Relaxed point defects in PrZnAsO (P4/nmm)

Each is one defect in a periodic cell, named by the atoms that it adds and removes. Nearby atoms may have rearranged, and its site needn't be the most stable one. Unless it was free, the lattice is the bulk crystal's, which may come from another functional.

Pr in place of one O atom (As16O15Pr17Zn16, charge -1, atomic moments summing to 1.1 μB), loosely relaxed in r2SCAN+rVV10:
64
Lattice="-8.099 -8.099 0 8.099 -8.099 0 0 -8.099 9.0198" pbc="T T T"
Zn 1.026 -9.046 0.001
Zn -0.965 -7.085 0.022
Zn 3.04 -7.089 0.047
Zn 3.039 -11.209 0.18
Zn -5.058 -11.067 0.17
Zn -3.073 -9.021 0.164
Zn -3.075 -5.152 0.164
As -1.204 -12.844 1.45
As 6.901 -9.435 1.451
As 3.004 -9.104 1.575
As -0.983 -9.02 1.624
As -0.981 -5.147 1.619
As 3.007 -5.068 1.566
Pr 0.439 -15.187 1.742
As 2.973 -13.27 1.714
As -5.126 -9.005 1.711
Pr -2.991 -15.184 3.226
Pr 5.115 -11.153 3.336
Pr -2.985 -11.119 3.334
Pr 1.07 -11.158 3.387
Pr -7.028 -11.115 3.387
Pr -2.905 -7.086 3.439
Pr 1.021 -7.085 3.357
O -0.828 -15.185 4.276
Pr 1.717 -15.185 4.255
O -2.979 -17.154 4.489
O -5.025 -15.184 4.477
O -2.98 -13.216 4.491
O -4.979 -11.218 4.534
O 3.121 -11.054 4.534
O -0.973 -19.216 4.572
O -7.06 -13.155 4.57
O 5.131 -13.144 4.613
O -0.974 -11.155 4.57
O -2.969 -9.127 4.611
O 1.039 -9.116 4.568
O -0.942 -7.085 4.666
O 1.16 -17.359 4.807
O 1.16 -13.011 4.808
Pr -0.99 -17.167 5.7
Pr -5.004 -13.215 5.729
Pr -0.99 -13.204 5.699
Pr 3.095 -9.056 5.727
Pr 7.15 -13.125 5.816
Pr -0.95 -9.146 5.813
Pr 3.208 -17.468 6.008
Pr 3.21 -12.904 6.007
As 4.87 -15.191 7.342
As 1.036 -15.184 7.407
As 1.077 -19.193 7.498
As -3.048 -19.048 7.517
As -3.005 -15.186 7.518
As -3.053 -11.322 7.519
As 1.078 -11.177 7.487
As -7.135 -15.187 7.606
Zn 6.66 -15.199 8.881
Zn 4.96 -13.073 8.945
Zn 0.932 -21.075 8.983
Zn -1.005 -19 8.998
Zn 4.953 -17.304 8.961
Zn -5.047 -15.187 8.991
Zn 1.022 -13.223 9.017
Zn -1.003 -11.366 8.98
Zn 0.941 -9.299 8.978

Pr in place of one O atom (As16O15Pr17Zn16, charge +2, atomic moments summing to 1.7 μB), loosely relaxed in r2SCAN+rVV10:
64
Lattice="-8.099 -8.099 0 8.099 -8.099 0 0 -8.099 9.0198" pbc="T T T"
Zn -5.035 -7.081 0.008
Zn 3.041 -7.09 0.043
Zn 3.03 -11.196 0.118
Zn -5.068 -11.075 0.122
Zn 1.019 -9.108 0.051
Zn -3.08 -9.032 0.142
Zn -1.027 -7.086 0.069
Zn -3.077 -5.138 0.145
Zn 1.015 -5.068 0.054
As -1.163 -12.954 1.406
As 6.937 -9.317 1.411
As -1.005 -9.072 1.617
As 3.036 -9.118 1.57
As -1.003 -5.105 1.622
As 3.036 -5.059 1.567
As 2.964 -13.223 1.68
As -5.133 -9.045 1.68
Pr 0.461 -15.183 2.032
Pr -3.022 -15.185 3.243
Pr -2.99 -11.14 3.311
Pr 5.109 -11.133 3.312
Pr 1.019 -7.088 3.322
Pr -7.035 -11.155 3.376
Pr 1.065 -11.116 3.376
Pr -2.922 -7.088 3.371
O -0.769 -15.185 4.232
O -0.989 -19.225 4.54
O -2.975 -17.15 4.492
O -2.975 -13.221 4.493
O -4.981 -11.237 4.532
O -0.989 -11.147 4.54
O 3.118 -11.036 4.533
O 3.066 -7.087 4.477
O -7.058 -13.174 4.556
O 5.071 -13.15 4.579
O -3.027 -9.124 4.58
O 1.04 -9.099 4.557
O -0.97 -7.088 4.597
Pr 1.696 -15.186 4.67
O 1.148 -17.367 4.764
O 1.149 -13.004 4.764
Pr -1.011 -17.211 5.702
Pr -5.011 -13.235 5.73
Pr -1.01 -13.16 5.703
Pr 3.088 -9.038 5.731
Pr 7.134 -13.145 5.756
Pr -0.965 -9.129 5.757
Pr 3.254 -17.583 6.014
Pr 3.254 -12.789 6.013
As 4.907 -15.187 7.341
As 1.043 -19.222 7.478
As -3.03 -19.083 7.524
As -3.026 -15.184 7.509
As 0.988 -15.187 7.54
As -3.026 -11.289 7.527
As 1.042 -11.151 7.484
As -7.125 -15.188 7.596
Zn 6.817 -15.187 8.806
Zn 4.961 -17.257 8.945
Zn 4.96 -13.115 8.941
Zn 0.978 -21.119 8.978
Zn -0.997 -19.056 8.986
Zn -0.995 -11.314 9.002
Zn 0.984 -9.251 8.98

Pr in place of one O atom (As16O15Pr17Zn16, charge +4, atomic moments summing to 0.5 μB), loosely relaxed in r2SCAN+rVV10:
64
Lattice="-8.099 -8.099 0 8.099 -8.099 0 0 -8.099 9.0198" pbc="T T T"
Zn 3.037 -11.19 0.061
Zn -5.063 -11.085 0.065
Zn -3.062 -9.052 0.087
Zn 3.089 -7.091 0.111
Zn -3.064 -5.122 0.084
Zn 1.021 -4.964 0.149
Zn 1.021 -9.219 0.151
Zn -1.147 -7.087 0.162
As -1.099 -13.127 1.414
As 6.996 -9.139 1.42
As 2.988 -13.213 1.61
As -5.108 -9.061 1.616
As -1.041 -9.132 1.624
As 3.079 -9.146 1.587
As -1.043 -5.043 1.626
As 3.078 -5.032 1.587
Pr 0.699 -15.183 2.303
Pr -2.989 -15.185 3.276
Pr -7.044 -11.159 3.34
Pr -2.996 -11.16 3.268
Pr 1.056 -11.112 3.341
Pr 5.103 -11.111 3.267
Pr -2.988 -7.085 3.342
Pr 1.013 -7.086 3.276
O -0.711 -15.183 4.381
O 3.066 -7.086 4.439
O -0.997 -19.232 4.5
O -2.973 -17.16 4.498
O -7.069 -13.178 4.514
O -2.973 -13.21 4.499
O 5.033 -13.143 4.538
O -4.992 -11.252 4.5
O -0.997 -11.138 4.5
O 3.107 -11.019 4.501
O -3.065 -9.128 4.539
O 1.03 -9.093 4.515
O -1.01 -7.086 4.521
O 1.137 -17.325 4.693
O 1.138 -13.042 4.697
Pr 1.518 -15.184 5.18
Pr -1.063 -17.296 5.734
Pr -5.038 -13.254 5.705
Pr 7.12 -13.162 5.7
Pr -1.063 -13.073 5.737
Pr -0.979 -9.109 5.701
Pr 3.06 -9.017 5.706
Pr 3.265 -17.657 5.95
Pr 3.265 -12.713 5.951
As 4.881 -15.185 7.321
As 1.029 -19.244 7.477
As -3.011 -19.129 7.527
As -7.114 -15.191 7.486
As -3.016 -15.187 7.472
As -3.01 -11.241 7.527
As 1.024 -11.129 7.485
As 0.936 -15.193 7.826
Zn 6.913 -15.18 8.772
Zn 1.013 -21.208 8.935
Zn 4.979 -17.222 8.943
Zn 4.975 -13.149 8.944
Zn -0.988 -19.162 9.002
Zn -5.034 -15.194 8.964
Zn -0.992 -11.206 9.015
Zn 1.01 -9.169 8.952

Pr in place of one As atom (As15O16Pr17Zn16, charge +2, atomic moments summing to 1.1 μB), loosely relaxed in r2SCAN+rVV10:
64
Lattice="-8.099 -8.099 0 8.099 -8.099 0 0 -8.099 9.0198" pbc="T T T"
Zn 1.003 -13.147 0.027
Zn 3.002 -11.125 0.049
Zn 1.005 -8.982 0.023
Zn 1.006 -5.201 0.02
Zn 3.001 -3.053 0.048
Zn 1 -1.03 0.023
Zn -0.974 -11.118 0.058
Zn -3.03 -9.056 0.057
Zn 5.023 -9.063 0.06
Zn -3.033 -5.122 0.056
Zn 5.028 -5.115 0.059
Zn -0.98 -3.06 0.056
As -0.997 -13.196 1.583
As 3.005 -13.183 1.591
As -5.094 -9.092 1.588
As -1.004 -9.074 1.566
As 3.017 -9.111 1.59
As 7.099 -9.083 1.582
As -1.002 -5.11 1.563
As 3.02 -5.066 1.588
Pr 1.039 -15.189 3.153
Pr -3.025 -11.153 3.196
Pr 5.075 -11.126 3.196
Pr -2.997 -15.188 3.348
Pr 1.016 -11.17 3.346
Pr -7.083 -11.106 3.346
Pr -3.036 -7.09 3.316
Pr 1.016 -7.09 3.29
O 5.115 -13.138 4.438
O -2.984 -9.141 4.437
O -7.083 -13.153 4.513
O -3.073 -13.144 4.465
O -5.033 -11.177 4.457
O 7.072 -11.165 4.462
O -1.027 -11.113 4.463
O 3.066 -11.102 4.457
O 1.015 -9.125 4.515
O 5.027 -9.135 4.464
O -1.015 -7.09 4.517
O 3.042 -7.09 4.504
O 2.992 -15.187 4.672
O 1.025 -17.127 4.753
O -0.939 -15.188 4.767
O 1.025 -13.249 4.753
Pr 3.251 -17.396 5.713
Pr -5.081 -13.19 5.701
Pr 7.112 -13.18 5.696
Pr 3.251 -12.98 5.715
Pr -0.989 -9.098 5.696
Pr 3.019 -9.088 5.701
Pr -1.204 -17.386 5.754
Pr -1.204 -12.99 5.755
Pr 1.073 -15.188 6.32
As 1.016 -19.145 7.496
As -7.114 -15.188 7.477
As -3.056 -15.188 7.475
As 4.973 -15.189 7.479
As 1.012 -11.234 7.497
As -3.032 -19.239 7.575
As -3.036 -11.136 7.572
Zn -0.873 -15.192 8.887
Zn -5.076 -15.188 9.004
Zn 2.856 -15.189 8.98
Zn 7.05 -15.19 8.985

Pr in place of one As atom (As15O16Pr17Zn16, charge +4), loosely relaxed in r2SCAN+rVV10:
64
Lattice="-8.099 -8.099 0 8.099 -8.099 0 0 -8.099 9.0198" pbc="T T T"
Zn 1.004 -13.143 0.027
Zn 2.992 -11.128 0.037
Zn -0.899 -7.092 0.016
Zn 2.907 -7.092 0.007
Zn 2.991 -3.051 0.04
Zn 1.002 -1.031 0.018
Zn -0.966 -11.125 0.061
Zn -3.022 -9.064 0.062
Zn 5.051 -9.064 0.066
Zn -3.025 -5.115 0.058
Zn 5.049 -5.114 0.064
Zn -0.966 -3.051 0.058
As -0.989 -13.195 1.603
As 3.016 -13.184 1.591
As -5.086 -9.09 1.588
As -0.968 -9.077 1.566
As 3 -9.099 1.556
As 7.11 -9.083 1.599
As -0.971 -5.104 1.561
As 3.002 -5.081 1.558
Pr 1.061 -15.187 3.016
Pr -3.045 -11.138 3.166
Pr 5.054 -11.14 3.171
Pr 1.022 -11.151 3.34
Pr -7.081 -11.126 3.339
Pr -3.05 -7.09 3.337
Pr 1.022 -7.091 3.302
Pr -3.007 -15.19 3.351
O 5.097 -13.135 4.442
O 7.056 -11.188 4.436
O -1.044 -11.092 4.435
O -3.002 -9.146 4.44
O -5.046 -15.188 4.513
O -7.082 -13.153 4.517
O -3.076 -13.133 4.45
O -5.031 -11.177 4.453
O 3.068 -11.102 4.455
O 1.014 -9.126 4.519
O 5.023 -9.145 4.451
O -1.029 -7.091 4.514
O 1.012 -17.129 4.805
O -0.93 -15.187 4.82
O 2.933 -15.19 4.763
O 1.009 -13.249 4.804
Pr -1.249 -17.476 5.735
Pr 3.272 -17.436 5.739
Pr -5.087 -13.187 5.709
Pr 7.111 -13.193 5.699
Pr -1.251 -12.901 5.741
Pr 3.27 -12.944 5.736
Pr -0.989 -9.086 5.701
Pr 3.011 -9.091 5.706
Pr 0.972 -15.188 6.113
As 1.004 -19.157 7.49
As -7.088 -15.185 7.491
As -2.937 -15.191 7.471
As 4.954 -15.189 7.479
As 1.005 -11.218 7.491
As -3.032 -19.241 7.594
As -3.031 -11.136 7.592
Zn 1.013 -17.072 9.001
Zn -5.025 -15.185 9.013
Zn 7.054 -15.187 9.014
Zn 1.018 -13.304 9.004

Pr in place of one As atom (As15O16Pr17Zn16, charge -2, atomic moments summing to 1.2 μB), loosely relaxed in r2SCAN+rVV10:
64
Lattice="-8.099 -8.099 0 8.099 -8.099 0 0 -8.099 9.0198" pbc="T T T"
Zn 1.007 -13.265 0.023
Zn -0.947 -11.11 0.065
Zn 2.958 -11.11 0.056
Zn -3.012 -9.037 0.083
Zn 5.038 -9.045 0.088
Zn -2.979 -5.133 0.091
Zn 4.985 -5.142 0.086
Zn -0.943 -3.091 0.059
Zn 2.982 -3.056 0.054
As -0.999 -13.187 1.587
As 3.014 -13.178 1.586
As -5.107 -9.056 1.589
As -1.018 -9.1 1.573
As 3.026 -9.115 1.562
As 7.13 -9.072 1.583
As -1.032 -5.011 1.633
As 3.043 -4.973 1.628
Pr 1.023 -15.159 3.24
Pr -3.063 -11.104 3.224
Pr 5.075 -11.117 3.222
Pr 1.018 -7.085 3.185
Pr -3.003 -15.175 3.316
Pr -7.083 -11.095 3.34
Pr 1.016 -11.144 3.31
Pr -3.066 -7.073 3.344
O -3.084 -13.13 4.475
O 5.097 -13.139 4.49
O 7.076 -11.162 4.501
O -5.059 -11.149 4.512
O -1.034 -11.077 4.462
O 3.055 -11.094 4.475
O -3.019 -9.101 4.497
O 1.015 -9.093 4.487
O 5.036 -9.114 4.49
O -0.998 -7.087 4.474
O 3.03 -7.089 4.463
O 1.015 -5.077 4.472
O 1.006 -13.153 4.633
O 1.009 -17.154 4.696
O -1.013 -15.165 4.675
O 3.002 -15.161 4.702
Pr -5.097 -13.196 5.692
Pr 7.121 -13.194 5.697
Pr -1.192 -12.968 5.749
Pr -0.987 -9.075 5.696
Pr 3.014 -9.076 5.693
Pr -1.163 -17.361 5.781
Pr 3.173 -17.351 5.802
Pr 3.199 -12.981 5.773
Pr 0.98 -15.119 6.335
As -7.058 -15.257 7.445
As 0.999 -19.444 7.47
As -3.058 -15.173 7.488
As 5.156 -15.178 7.485
As 1.007 -11.167 7.47
As -3.038 -19.226 7.577
As -3.039 -11.132 7.581
Zn 0.981 -17.102 8.559
Zn 2.797 -15.341 8.655
Zn -0.745 -15.236 8.777
Zn 1.079 -13.445 8.898
Zn -0.971 -23.289 8.992
Zn -5.058 -15.181 8.99
Zn 1.009 -9.15 8.998

Pr in place of one As atom (As15O16Pr17Zn16, charge -4), loosely relaxed in r2SCAN+rVV10:
64
Lattice="-8.099 -8.099 0 8.099 -8.099 0 0 -8.099 9.0198" pbc="T T T"
Zn -0.938 -11.079 0.079
Zn 2.942 -11.081 0.066
Zn -2.97 -9.037 0.094
Zn 5.001 -9.045 0.082
Zn -2.979 -5.136 0.095
Zn 4.99 -5.138 0.081
Zn -0.933 -3.103 0.08
Zn 2.946 -3.094 0.063
As -0.988 -13.2 1.579
As 2.999 -13.189 1.575
As -1.035 -9.154 1.635
As 3.065 -9.164 1.636
As -5.098 -9.082 1.571
As 7.119 -9.079 1.577
As -1.043 -5.026 1.638
As 3.056 -5.01 1.636
Pr 1.021 -7.088 3.146
Pr 1.032 -15.187 3.233
Pr -3.039 -11.136 3.235
Pr 5.059 -11.14 3.236
Pr -2.982 -15.188 3.339
Pr 1.009 -11.151 3.301
Pr -7.088 -11.121 3.301
Pr -3.071 -7.089 3.353
O 5.082 -13.166 4.511
O -3.059 -13.142 4.513
O -5.062 -11.18 4.487
O 7.079 -11.187 4.492
O -1.021 -11.09 4.496
O 3.036 -11.096 4.485
O -3.017 -9.111 4.51
O 1.014 -9.085 4.481
O 5.039 -9.134 4.511
O -0.997 -7.088 4.466
O 3.032 -7.088 4.46
O 1.015 -5.091 4.479
O 1.01 -17.194 4.626
O 1.008 -13.179 4.619
O -0.996 -15.19 4.708
O 2.999 -15.188 4.696
Pr -5.097 -13.204 5.697
Pr 7.119 -13.201 5.701
Pr -0.981 -9.074 5.701
Pr 3.003 -9.073 5.695
Pr -1.144 -17.39 5.793
Pr 3.154 -17.391 5.792
Pr -1.14 -12.991 5.795
Pr 3.149 -12.984 5.786
Pr 1.011 -15.178 6.381
As -7.067 -15.186 7.44
As 0.993 -19.38 7.473
As -3.051 -15.185 7.504
As 5.119 -15.189 7.497
As 0.992 -11 7.47
As -3.049 -19.236 7.59
As -3.049 -11.143 7.592
Zn 1.013 -17.011 8.552
Zn 1.056 -13.36 8.555
Zn 2.771 -15.208 8.716
Zn -0.698 -15.164 8.765
Zn -0.984 -23.288 9
Zn 1.005 -21.319 9.003
Zn -7.093 -17.154 8.993
Zn -5.062 -15.186 8.993

Pr in place of one As atom (As15O16Pr17Zn16, charge +3, atomic moments summing to 0.5 μB), loosely relaxed in r2SCAN+rVV10:
64
Lattice="-8.099 -8.099 0 8.099 -8.099 0 0 -8.099 9.0198" pbc="T T T"
Zn 1.003 -13.143 0.029
Zn 1.001 -1.033 0.023
Zn -0.963 -11.12 0.08
Zn 2.99 -11.123 0.059
Zn -3.029 -9.043 0.067
Zn 5.046 -9.043 0.084
Zn -3.028 -5.135 0.07
Zn 5.044 -5.134 0.08
Zn -0.962 -3.058 0.082
Zn 2.989 -3.058 0.055
As -0.99 -9.058 1.548
As -0.984 -5.124 1.546
As -0.982 -13.2 1.612
As 3.003 -13.184 1.605
As -5.096 -9.092 1.6
As 3.005 -9.088 1.552
As 7.117 -9.08 1.612
As 3.006 -5.092 1.552
Pr 1.06 -15.189 3.027
Pr -3.035 -11.146 3.182
Pr 5.065 -11.133 3.182
Pr -3.039 -7.09 3.332
Pr 1.017 -7.091 3.279
Pr -3.013 -15.188 3.351
Pr 1.014 -11.168 3.354
Pr -7.083 -11.109 3.354
O 5.109 -13.131 4.446
O -2.991 -9.147 4.445
O -7.085 -13.151 4.504
O -3.082 -13.135 4.461
O -5.031 -11.166 4.466
O 7.06 -11.167 4.459
O -1.04 -11.111 4.46
O 3.068 -11.112 4.466
O 1.014 -9.128 4.507
O 5.018 -9.144 4.46
O -1.017 -7.09 4.51
O 3.04 -7.09 4.502
O 2.975 -15.187 4.742
O 1.018 -17.12 4.81
O -0.959 -15.188 4.824
O 1.018 -13.257 4.81
Pr -5.096 -13.193 5.705
Pr 7.119 -13.191 5.701
Pr -0.981 -9.087 5.701
Pr 3.005 -9.086 5.707
Pr -1.259 -17.438 5.766
Pr 3.288 -17.424 5.752
Pr 3.289 -12.952 5.754
Pr -1.26 -12.938 5.765
Pr 1.008 -15.188 6.132
As 1.009 -19.164 7.498
As -7.097 -15.187 7.488
As -3.061 -15.186 7.47
As 5.051 -15.189 7.476
As 1.005 -11.213 7.494
As -3.032 -19.244 7.61
As -3.031 -11.133 7.613
Zn -0.859 -15.191 8.853
Zn 2.873 -15.191 8.876
Zn 1.006 -17.063 8.991
Zn -5.067 -15.186 9.006
Zn 7.076 -15.189 9.002
Zn 1.014 -13.316 8.985

Pr in place of one As atom (As15O16Pr17Zn16, charge +1, atomic moments summing to 0.6 μB), loosely relaxed in r2SCAN+rVV10:
64
Lattice="-8.099 -8.099 0 8.099 -8.099 0 0 -8.099 9.0198" pbc="T T T"
Zn 0.998 -13.142 0.031
Zn 0.969 -8.953 0.023
Zn -5.157 -7.088 0.018
Zn 0.978 -5.227 0.023
Zn 0.995 -1.035 0.025
Zn -0.975 -11.116 0.063
Zn 3.004 -11.118 0.063
Zn 4.998 -9.058 0.064
Zn -3.045 -9.036 0.067
Zn -3.047 -5.142 0.06
Zn 4.996 -5.119 0.066
Zn -0.978 -3.062 0.059
Zn 3.004 -3.063 0.063
As -1.019 -5.111 1.544
As -1.004 -13.205 1.578
As 2.991 -13.174 1.602
As -5.11 -9.103 1.602
As -1.022 -9.072 1.552
As 3.027 -9.129 1.622
As 7.094 -9.073 1.576
As 3.029 -5.049 1.626
Pr 1.042 -15.187 3.21
Pr -2.995 -11.178 3.203
Pr 5.104 -11.101 3.2
Pr -2.997 -15.188 3.348
Pr -3.016 -7.089 3.281
Pr 1.007 -7.09 3.26
Pr 1.02 -11.181 3.353
Pr -7.078 -11.098 3.354
O 5.143 -13.13 4.419
O -2.956 -9.148 4.42
O -3.054 -13.158 4.491
O -5.02 -11.188 4.452
O -1.009 -11.141 4.49
O 3.08 -11.091 4.451
O 7.09 -11.137 4.489
O 1.012 -9.125 4.503
O 5.045 -9.121 4.488
O -1.008 -7.09 4.517
O 3.029 -7.091 4.487
O 1.011 -5.056 4.503
O 3.04 -15.188 4.596
O 1.05 -17.131 4.766
O -0.922 -15.188 4.764
O 1.051 -13.245 4.768
Pr 3.278 -17.404 5.678
Pr -5.08 -13.199 5.696
Pr 7.119 -13.171 5.695
Pr 3.279 -12.973 5.679
Pr -0.979 -9.108 5.695
Pr 3.019 -9.081 5.697
Pr -1.179 -17.333 5.799
Pr -1.179 -13.044 5.799
Pr 1.21 -15.188 6.378
As 1.03 -19.144 7.505
As -7.166 -15.187 7.481
As -3.212 -15.19 7.485
As 4.922 -15.188 7.481
As 1.03 -11.235 7.505
As -3.029 -19.24 7.576
As -3.032 -11.136 7.573
Zn -0.871 -15.191 8.619
Zn 2.8 -15.188 9.015
Zn 7.015 -15.185 8.976

Pr in place of one As atom (As15O16Pr17Zn16, charge -1, atomic moments summing to 0.6 μB), loosely relaxed in r2SCAN+rVV10:
64
Lattice="-8.099 -8.099 0 8.099 -8.099 0 0 -8.099 9.0198" pbc="T T T"
Zn 1.029 -13.298 0.028
Zn 2.973 -11.149 0.027
Zn 5.053 -9.06 0.046
Zn -0.74 -7.193 0.032
Zn -0.976 -3.129 0.046
Zn 2.974 -3.091 0.02
Zn -0.956 -11.12 0.07
Zn -2.999 -9.046 0.051
Zn 1.133 -5.391 0.132
Zn -2.958 -5.11 0.068
Zn 5.018 -5.127 0.084
As -5.113 -9.067 1.542
As 2.996 -9.104 1.48
As -0.982 -13.195 1.585
As 3.045 -13.204 1.574
As -1.064 -9.133 1.628
As 7.133 -9.117 1.562
As -1.039 -5.028 1.67
As 3.082 -4.956 1.668
Pr 5.079 -11.124 3.214
Pr -3.129 -11.036 3.204
Pr 1.029 -7.096 3.21
Pr -3.025 -15.174 3.265
Pr 1.016 -15.16 3.284
Pr 1.021 -11.124 3.26
Pr -7.093 -11.091 3.353
Pr -3.064 -7.067 3.352
O -3.134 -13.103 4.399
O 3.056 -11.098 4.441
O -1.061 -11.03 4.387
O 5.103 -13.142 4.495
O 7.076 -11.153 4.504
O -5.097 -11.103 4.54
O -3.063 -9.067 4.532
O 1.021 -9.11 4.493
O 5.04 -9.108 4.452
O -0.995 -7.091 4.47
O 3.041 -7.095 4.472
O 1.018 -5.075 4.47
O -1.025 -15.134 4.607
O 0.986 -13.149 4.574
O 0.981 -17.089 4.753
O 2.94 -15.138 4.764
Pr -1.246 -12.909 5.585
Pr -5.103 -13.178 5.679
Pr 7.12 -13.19 5.698
Pr 3.193 -12.987 5.746
Pr -1.002 -9.066 5.687
Pr 3.034 -9.094 5.671
Pr -1.157 -17.334 5.762
Pr 3.117 -17.291 5.837
Pr 0.829 -14.926 6.524
As 0.984 -19.458 7.487
As -6.988 -15.335 7.457
As 5.228 -15.157 7.492
As -2.883 -15.144 7.475
As 0.956 -11.4 7.462
As -3.042 -11.141 7.542
As -3.051 -19.215 7.562
Zn 1.006 -17.093 8.559
Zn 2.861 -15.299 8.608
Zn -0.917 -23.305 9.012
Zn -4.97 -15.185 8.966
Zn 1.003 -9.24 8.98

Pr in place of one As atom (As15O16Pr17Zn16, charge -3, atomic moments summing to 0.7 μB), loosely relaxed in r2SCAN+rVV10:
64
Lattice="-8.099 -8.099 0 8.099 -8.099 0 0 -8.099 9.0198" pbc="T T T"
Zn -0.945 -11.099 0.078
Zn 2.952 -11.098 0.061
Zn -2.987 -9.039 0.081
Zn 5.021 -9.046 0.082
Zn -2.997 -5.133 0.081
Zn 5.009 -5.139 0.075
Zn -0.937 -3.084 0.079
Zn 2.957 -3.075 0.064
As -0.987 -13.202 1.582
As 3.002 -13.189 1.581
As 3.046 -9.154 1.599
As -5.095 -9.079 1.578
As -1.026 -9.139 1.604
As 7.122 -9.077 1.584
As -1.033 -5.041 1.606
As 3.039 -5.023 1.599
Pr 1.03 -15.184 3.228
Pr -3.039 -11.136 3.225
Pr 5.06 -11.139 3.223
Pr 1.018 -7.087 3.167
Pr -2.987 -15.187 3.329
Pr 1.016 -11.151 3.301
Pr -7.081 -11.125 3.298
Pr -3.076 -7.087 3.352
O 5.08 -13.152 4.5
O -3.064 -13.145 4.496
O -5.056 -11.171 4.489
O 7.078 -11.185 4.475
O -1.023 -11.088 4.476
O 3.044 -11.101 4.485
O -3.022 -9.122 4.501
O 1.014 -9.09 4.478
O 5.038 -9.13 4.498
O -1.005 -7.089 4.468
O 3.035 -7.088 4.454
O 1.014 -5.085 4.477
O 1.011 -17.196 4.629
O 1.01 -13.178 4.636
O -1.001 -15.187 4.702
O 2.997 -15.185 4.708
Pr -5.095 -13.202 5.699
Pr 7.118 -13.2 5.702
Pr -0.981 -9.076 5.702
Pr 3.005 -9.073 5.699
Pr -1.153 -17.399 5.779
Pr 3.161 -17.386 5.801
Pr -1.16 -12.973 5.778
Pr 3.166 -12.983 5.796
Pr 0.994 -15.193 6.355
As -7.063 -15.185 7.443
As 0.994 -19.369 7.474
As -3.055 -15.185 7.498
As 5.133 -15.192 7.493
As 0.997 -11.012 7.475
As -3.045 -19.237 7.584
As -3.042 -11.137 7.585
Zn 1.006 -17.021 8.643
Zn 1.057 -13.362 8.649
Zn 2.782 -15.212 8.747
Zn -0.725 -15.167 8.819
Zn -0.979 -23.289 9.002
Zn 1.007 -21.316 9.009
Zn -7.09 -17.157 9.001
Zn -5.062 -15.185 8.996

Pr in place of one Zn atom (As16O16Pr17Zn15, charge +1), loosely relaxed in r2SCAN+rVV10:
64
Lattice="-8.099 -8.099 0 8.099 -8.099 0 0 -8.099 9.0198" pbc="T T T"
Zn 0.888 -13.019 0.001
Zn -2.922 -9.235 -0.001
Zn 1.011 -9.097 0.004
Zn 5.058 -9.093 0.008
Pr -5.05 -7.087 0.039
Zn 5.052 -5.068 0.007
Zn -2.917 -4.924 0.001
Zn 0.887 -1.139 -0.001
Zn -0.91 -7.086 0.074
Zn 6.998 -7.082 0.076
As 3.033 -9.087 1.539
As 3.032 -5.082 1.542
As -1.038 -13.139 1.582
As 3.04 -12.904 1.572
As -5.063 -9.363 1.578
As -0.99 -9.125 1.586
As 7.062 -9.126 1.585
As -0.982 -5.043 1.582
Pr -3.043 -15.186 3.304
Pr 0.996 -15.185 3.336
Pr -7.078 -11.163 3.327
Pr -3.033 -11.16 3.326
Pr 1.022 -11.109 3.325
Pr 5.065 -11.112 3.326
Pr -3 -7.085 3.334
Pr 1.031 -7.086 3.314
O -1.009 -19.232 4.508
O -3.034 -17.194 4.523
O 1.031 -17.21 4.489
O -5.056 -15.185 4.519
O -1.008 -15.185 4.474
O 3.043 -15.185 4.477
O -7.079 -13.176 4.527
O -3.034 -13.177 4.524
O 1.031 -13.161 4.49
O 5.054 -13.162 4.496
O -5.057 -11.142 4.538
O -1.008 -11.139 4.508
O 3.042 -11.13 4.538
O -3.045 -9.109 4.495
O 1.02 -9.096 4.526
O -1.015 -7.086 4.491
Pr -0.988 -17.202 5.693
Pr 3.041 -17.196 5.702
Pr -0.988 -13.168 5.695
Pr 3.042 -13.175 5.703
Pr 7.067 -13.159 5.7
Pr -5.059 -13.149 5.695
Pr -1.032 -9.113 5.699
Pr 3.041 -9.123 5.695
As -3.013 -19.26 7.429
As 0.983 -19.198 7.42
As -7.279 -15.183 7.427
As -2.836 -15.184 7.425
As 0.986 -11.165 7.425
As -3.008 -11.104 7.425
As 1.029 -15.187 7.455
As 5.052 -15.181 7.462
Zn 3.039 -19.114 8.896
Zn 3.034 -11.248 8.909
Zn -1.014 -19.227 9.012
Zn 3.039 -15.181 9.011
Zn 1.017 -13.176 9.019
Zn -1.011 -11.131 9.013

Zn in place of one O atom (As16O15Pr16Zn17, charge +2), loosely relaxed in r2SCAN+rVV10:
64
Lattice="-8.099 -8.099 0 8.099 -8.099 0 0 -8.099 9.0198" pbc="T T T"
Zn 3.047 -11.18 0.038
Zn -5.053 -11.095 0.038
Zn 1.01 -9.145 0.043
Zn -1.077 -7.088 0.028
Zn 3.066 -7.085 0.02
Zn 1.014 -5.03 0.04
Zn -0.999 -3.094 -0.001
Zn -3.054 -9.066 0.054
Zn -3.053 -5.11 0.055
As -1.039 -13.132 1.502
As 7.056 -9.145 1.502
As 3.023 -13.204 1.597
As -5.079 -9.069 1.596
As -1.022 -9.094 1.583
As 3.034 -9.126 1.556
As -1.017 -5.083 1.584
As 3.034 -5.044 1.556
Pr 0.773 -15.185 2.791
Pr -3.073 -15.184 3.265
Pr -3.019 -11.154 3.301
Pr 1.041 -11.178 3.34
Pr -7.057 -11.092 3.34
Pr 5.08 -11.117 3.301
Pr 0.985 -7.086 3.298
Pr -3.082 -7.086 3.414
O -0.975 -15.185 4.375
O -0.992 -19.197 4.507
O -3.025 -17.187 4.491
O -3.025 -13.182 4.492
O -5.04 -11.189 4.514
O -0.992 -11.172 4.507
O 3.059 -11.082 4.514
O 1.01 -9.119 4.501
O -1.035 -7.086 4.526
O 3.02 -7.086 4.473
O 1.01 -5.053 4.502
O 1.102 -17.092 4.556
O 1.103 -13.279 4.555
O 5.025 -13.15 4.552
O -3.074 -9.121 4.552
Zn 1.914 -15.187 5.237
Pr -1.002 -17.165 5.671
Pr -5.058 -13.218 5.7
Pr -1.001 -13.204 5.67
Pr 7.111 -13.145 5.706
Pr -0.988 -9.126 5.705
Pr 3.041 -9.053 5.7
Pr 3.158 -17.508 5.926
Pr 3.157 -12.862 5.925
As 5.017 -15.185 7.42
As 1.023 -19.253 7.482
As -3.004 -19.167 7.505
As -7.099 -15.187 7.462
As -3.036 -15.185 7.455
As 0.999 -15.186 7.547
As -3.002 -11.205 7.506
As 1.02 -11.117 7.483
Zn 7.019 -15.189 8.922
Zn 1.021 -21.258 9.001
Zn -0.999 -19.187 9.018
Zn 5.027 -17.229 9.004
Zn -5.059 -15.187 8.98
Zn 5.026 -13.144 9.002
Zn 1.014 -9.115 9.005
